Relaxed structures: P-3m1 Nd2O2Se(01-11) on P4mm BaTiO3(100)

2 cells of Nd2O2Se(01-11) on 4 of BaTiO3(100), with [2-1-10] along [001]; the film is strained by +1.6% and +1.2% in the plane and −0.8% along its normal. The learned potential PET-MAD placed the film on the substrate, for up to three pairs of terminations. DFT then relaxed up to 6 Å on each side of the interface, with the rest of the substrate held and the rest of the film rigid, and the same atoms of each slab alone.

The interface (20 Ba, 24 Nd, 84 O, 12 Se and 20 Ti atoms), relaxed in r2SCAN+rVV10:
160
Lattice="0 4.0379 0 -15.9046 0 0 0 0 50.4" pbc="T T F"
O -13.924 1.968 6.833
O -9.947 1.968 6.833
O -5.971 1.968 6.833
O -1.995 1.968 6.833
Ba -15.895 0.02 6.878
Ba -11.919 0.02 6.878
Ba -7.943 0.02 6.878
Ba -3.966 0.02 6.878
O -11.937 1.98 8.744
O -7.961 1.98 8.744
O -3.985 1.98 8.744
O -0.009 1.98 8.744
Ti -13.901 2.074 8.726
Ti -9.925 2.074 8.726
Ti -5.949 2.074 8.726
Ti -1.972 2.074 8.726
O -13.919 3.969 8.736
O -9.942 3.969 8.736
O -5.966 3.969 8.736
O -1.99 3.969 8.736
Ba -15.901 0.014 10.784
Ba -11.925 0.014 10.784
Ba -7.949 0.014 10.784
Ba -3.973 0.014 10.784
O -13.919 1.972 10.773
O -9.943 1.972 10.773
O -5.966 1.972 10.773
O -1.99 1.972 10.773
O -11.928 1.974 12.744
O -7.952 1.974 12.744
O -3.976 1.974 12.744
O 0 1.974 12.744
Ti -13.917 2.087 12.744
Ti -9.94 2.087 12.744
Ti -5.964 2.087 12.744
Ti -1.988 2.087 12.744
O -13.917 3.953 12.744
O -9.94 3.953 12.744
O -5.964 3.953 12.744
O -1.988 3.953 12.744
Ba -11.928 0.013 14.732
Ba -7.952 0.013 14.732
Ba -3.976 0.013 14.732
Ba 0 0.013 14.732
O -13.917 1.974 14.732
O -9.94 1.974 14.732
O -5.964 1.974 14.732
O -1.988 1.974 14.732
O -11.928 1.974 16.72
O -7.952 1.974 16.72
O -3.976 1.974 16.72
O 0 1.974 16.72
Ti -13.917 2.087 16.72
Ti -9.94 2.087 16.72
Ti -5.964 2.087 16.72
Ti -1.988 2.087 16.72
O -13.917 3.953 16.72
O -9.94 3.953 16.72
O -5.964 3.953 16.72
O -1.988 3.953 16.72
Ba -11.928 0.013 18.708
Ba -7.952 0.013 18.708
Ba -3.976 0.013 18.708
Ba 0 0.013 18.708
O -13.917 1.974 18.708
O -9.94 1.974 18.708
O -5.964 1.974 18.708
O -1.988 1.974 18.708
O -11.886 1.945 20.718
O -15.865 1.954 20.683
O -7.914 1.98 20.699
O -3.944 1.993 20.713
Ti -13.979 2.061 20.688
Ti -9.985 2.082 20.693
Ti -6.026 2.136 20.694
Ti -2.043 2.109 20.692
O -13.903 3.903 20.694
O -9.922 3.925 20.703
O -5.961 3.986 20.685
O -1.973 3.955 20.687
Ba -4.004 0.087 22.707
O -13.955 1.839 22.691
O -9.869 1.909 22.684
O -1.908 1.996 22.661
O -5.984 2.136 22.7
Ba -11.959 3.977 22.703
Ba -0.018 4.016 22.706
Ba -7.963 0.029 22.757
O -1.961 3.99 24.512
O -11.878 1.935 24.602
Ti -10.058 2.049 24.604
O -3.878 2.008 24.639
Ti -2.062 2.21 24.601
O -9.952 3.844 24.588
O -5.895 0.281 24.702
Ti -13.996 1.895 24.654
Ti -6.019 2.1 24.663
O -13.879 3.699 24.701
O -15.877 1.803 24.937
O -7.879 2.146 24.93
O -13.605 1.417 26.514
O -5.634 2.586 26.524
Nd -4.572 0.613 27.027
Nd -12.543 3.392 27.027
Se -10.2 1.243 27.22
Se -2.232 2.783 27.272
Nd -7.793 2.856 27.343
Nd -15.757 1.137 27.352
O -6.762 0.764 28.107
O -14.715 3.236 28.112
O -4.129 0.854 29.38
O -12.08 3.148 29.372
Nd -11.034 1.103 30.148
Nd -3.083 2.909 30.156
Se -0.692 1.003 30.277
Se -8.65 3.005 30.265
Nd -6.277 0.89 30.402
Nd -14.23 3.101 30.404
O -13.179 1.075 31.161
O -5.232 2.91 31.162
O -10.551 1.008 32.47
O -2.598 3.027 32.47
Nd -1.511 1.057 33.225
Nd -9.464 3.076 33.225
Se -7.115 0.996 33.35
Se -15.068 3.015 33.35
Nd -12.718 0.941 33.477
Nd -4.766 2.96 33.477
O -3.681 0.988 34.235
O -11.633 3.007 34.235
O -1.048 1.008 35.545
O -9.001 3.027 35.545
Nd -7.913 1.057 36.301
Nd -15.866 3.076 36.301
Se -13.518 0.996 36.425
Se -5.565 3.015 36.425
Nd -3.216 0.941 36.553
Nd -11.168 2.96 36.553
O -10.083 0.988 37.311
O -2.131 3.007 37.311
O -7.45 1.008 38.621
O -15.403 3.027 38.621
Nd -14.324 1.009 39.388
Nd -6.372 3.028 39.388
Se -3.999 0.999 39.565
Se -11.952 3.018 39.565
Nd -9.606 0.995 39.73
Nd -1.654 3.014 39.73
O -0.568 1.004 40.496
O -8.52 3.023 40.496
O -13.811 1.004 41.696
O -5.859 3.023 41.696
Nd -4.837 1.008 42.478
Nd -12.789 3.027 42.478
Se -10.449 1.004 42.893
Nd -0.052 1.004 42.853
Nd -8.004 3.022 42.853
Se -2.497 3.023 42.893
O -6.936 1.005 43.402
O -14.889 3.024 43.402

The strained slab of P-3m1 Nd2O2Se(01-11) alone (24 Nd, 24 O and 12 Se atoms), relaxed in r2SCAN+rVV10:
60
Lattice="0 4.0379 0 -15.9046 0 0 0 0 30.24" pbc="T T F"
O -13.668 0.976 6.786
O -5.716 2.995 6.786
Se -10.155 0.976 7.265
Nd -4.686 0.976 7.326
Nd -12.638 2.995 7.326
Se -2.203 2.995 7.265
Nd -15.773 0.976 7.695
Nd -7.821 2.995 7.695
O -6.811 0.976 8.437
O -14.764 2.995 8.437
O -4.12 0.974 9.607
O -12.073 2.993 9.607
Nd -11.005 0.979 10.332
Nd -3.053 2.998 10.332
Se -0.689 0.977 10.535
Se -8.641 2.996 10.535
Nd -6.259 0.969 10.685
Nd -14.211 2.988 10.685
O -13.153 0.966 11.394
O -5.2 2.985 11.394
O -10.538 0.993 12.708
O -2.586 3.012 12.708
Nd -1.498 1.041 13.463
Nd -9.451 3.06 13.463
Se -7.103 0.981 13.588
Se -15.055 2.999 13.588
Nd -12.705 0.926 13.715
Nd -4.753 2.945 13.715
O -3.668 0.972 14.473
O -11.62 2.991 14.473
O -1.035 0.993 15.784
O -8.988 3.012 15.784
Nd -7.901 1.041 16.539
Nd -15.853 3.06 16.539
Se -13.505 0.981 16.664
Se -5.552 2.999 16.664
Nd -3.203 0.926 16.791
Nd -11.155 2.945 16.791
O -10.07 0.972 17.549
O -2.118 2.991 17.549
O -7.437 0.993 18.859
O -15.39 3.012 18.859
Nd -14.311 0.994 19.626
Nd -6.359 3.013 19.626
Se -3.987 0.984 19.803
Se -11.939 3.003 19.803
Nd -9.593 0.98 19.969
Nd -1.641 2.999 19.969
O -0.555 0.988 20.734
O -8.507 3.007 20.734
O -13.799 0.989 21.934
O -5.846 3.007 21.934
Nd -4.824 0.993 22.716
Nd -12.776 3.012 22.716
Se -10.436 0.988 23.132
Nd -0.039 0.988 23.091
Nd -7.992 3.007 23.091
Se -2.484 3.007 23.132
O -6.923 0.99 23.64
O -14.876 3.009 23.64

The interface (20 Ba, 24 Nd, 84 O, 12 Se and 20 Ti atoms), relaxed in r2SCAN+rVV10:
160
Lattice="0 4.0379 0 -15.9046 0 0 0 0 51.2" pbc="T T F"
O -15.808 1.929 6.869
O -11.832 1.929 6.869
O -7.856 1.929 6.869
O -3.88 1.929 6.869
O -13.87 3.887 6.891
O -9.893 3.887 6.891
O -5.917 3.887 6.891
O -1.941 3.887 6.891
Ti -13.992 2.096 7.001
Ti -10.016 2.096 7.001
Ti -6.04 2.096 7.001
Ti -2.064 2.096 7.001
Ba -11.947 0.009 8.802
Ba -7.971 0.009 8.802
Ba -3.995 0.009 8.802
Ba -0.019 0.009 8.802
O -13.894 1.966 8.882
O -9.918 1.966 8.882
O -5.942 1.966 8.882
O -1.965 1.966 8.882
O -15.856 1.962 10.869
O -11.88 1.962 10.869
O -7.904 1.962 10.869
O -3.928 1.962 10.869
Ti -13.986 2.101 10.887
Ti -10.009 2.101 10.887
Ti -6.033 2.101 10.887
Ti -2.057 2.101 10.887
O -13.897 3.935 10.871
O -9.921 3.935 10.871
O -5.945 3.935 10.871
O -1.969 3.935 10.871
Ba -11.928 0.013 12.855
Ba -7.952 0.013 12.855
Ba -3.976 0.013 12.855
Ba 0 0.013 12.855
O -13.917 1.974 12.855
O -9.94 1.974 12.855
O -5.964 1.974 12.855
O -1.988 1.974 12.855
O -11.928 1.974 14.843
O -7.952 1.974 14.843
O -3.976 1.974 14.843
O 0 1.974 14.843
Ti -13.917 2.087 14.843
Ti -9.94 2.087 14.843
Ti -5.964 2.087 14.843
Ti -1.988 2.087 14.843
O -13.917 3.953 14.843
O -9.94 3.953 14.843
O -5.964 3.953 14.843
O -1.988 3.953 14.843
Ba -11.928 0.013 16.831
Ba -7.952 0.013 16.831
Ba -3.976 0.013 16.831
Ba 0 0.013 16.831
O -13.917 1.974 16.831
O -9.94 1.974 16.831
O -5.964 1.974 16.831
O -1.988 1.974 16.831
O -11.928 1.974 18.819
O -7.952 1.974 18.819
O -3.976 1.974 18.819
O 0 1.974 18.819
Ti -13.917 2.087 18.819
Ti -9.94 2.087 18.819
Ti -5.964 2.087 18.819
Ti -1.988 2.087 18.819
O -13.917 3.953 18.819
O -9.94 3.953 18.819
O -5.964 3.953 18.819
O -1.988 3.953 18.819
Ba -11.926 0.022 20.78
Ba -7.955 0.025 20.782
O -1.986 1.944 20.808
O -13.924 1.968 20.801
O -9.939 2.008 20.803
O -5.97 1.98 20.797
Ba -3.978 4.037 20.782
Ba -0.001 4.034 20.786
O -11.927 2.001 22.792
O -7.964 2.005 22.819
O -3.982 1.966 22.792
Ti -1.984 2.02 22.842
O -0.009 1.956 22.824
Ti -13.917 2.075 22.835
Ti -9.935 2.13 22.841
Ti -5.97 2.076 22.832
O -1.987 3.906 22.826
O -13.929 3.953 22.807
O -9.937 4.028 22.811
O -5.98 3.979 22.802
Ba -11.927 0.093 24.637
Ba -3.988 3.962 24.633
Ba -7.952 0.07 24.688
Ba -15.902 3.992 24.69
O -2.016 1.828 24.789
O -13.901 1.938 24.758
O -5.95 2.018 24.754
O -9.961 2.136 24.784
O -11.485 0.835 27.241
O -3.536 3.201 27.235
Nd -2.48 1.204 27.717
Nd -10.433 2.833 27.731
Se -7.995 0.952 27.84
Se -0.041 3.082 27.836
Nd -13.601 0.984 28.116
Nd -5.648 3.053 28.12
O -4.638 1.095 28.841
O -12.592 2.941 28.842
O -1.956 1.067 30.043
O -9.909 2.965 30.047
Nd -8.854 0.966 30.793
Nd -0.903 3.077 30.79
Se -14.425 1.004 30.964
Se -6.472 3.034 30.965
Nd -4.094 1.038 31.103
Nd -12.05 2.985 31.105
O -11.001 0.961 31.834
O -3.048 3.056 31.834
O -8.376 1.026 33.141
O -0.424 3.045 33.141
Nd -15.241 1.075 33.897
Nd -7.289 3.094 33.897
Se -4.941 1.014 34.021
Se -12.893 3.033 34.021
Nd -10.543 0.959 34.149
Nd -2.591 2.978 34.149
O -1.506 1.006 34.907
O -9.458 3.025 34.907
O -14.778 1.026 36.217
O -6.826 3.045 36.217
Nd -5.739 1.075 36.972
Nd -13.691 3.094 36.972
Se -11.343 1.014 37.097
Se -3.39 3.033 37.097
Nd -1.041 0.959 37.224
Nd -8.993 2.978 37.224
O -7.908 1.006 37.983
O -15.86 3.025 37.983
O -5.276 1.026 39.293
O -13.228 3.045 39.293
Nd -12.15 1.027 40.06
Nd -4.197 3.046 40.06
Se -1.825 1.017 40.237
Se -9.777 3.036 40.237
Nd -7.431 1.014 40.402
Nd -15.383 3.032 40.402
O -14.298 1.022 41.167
O -6.345 3.041 41.167
O -11.637 1.022 42.367
O -3.684 3.041 42.367
Nd -2.662 1.026 43.15
Nd -10.614 3.045 43.15
Nd -13.782 1.022 43.525
Nd -5.83 3.041 43.525
Se -8.274 1.022 43.565
Se -0.322 3.041 43.565
O -4.761 1.023 44.073
O -12.714 3.042 44.073
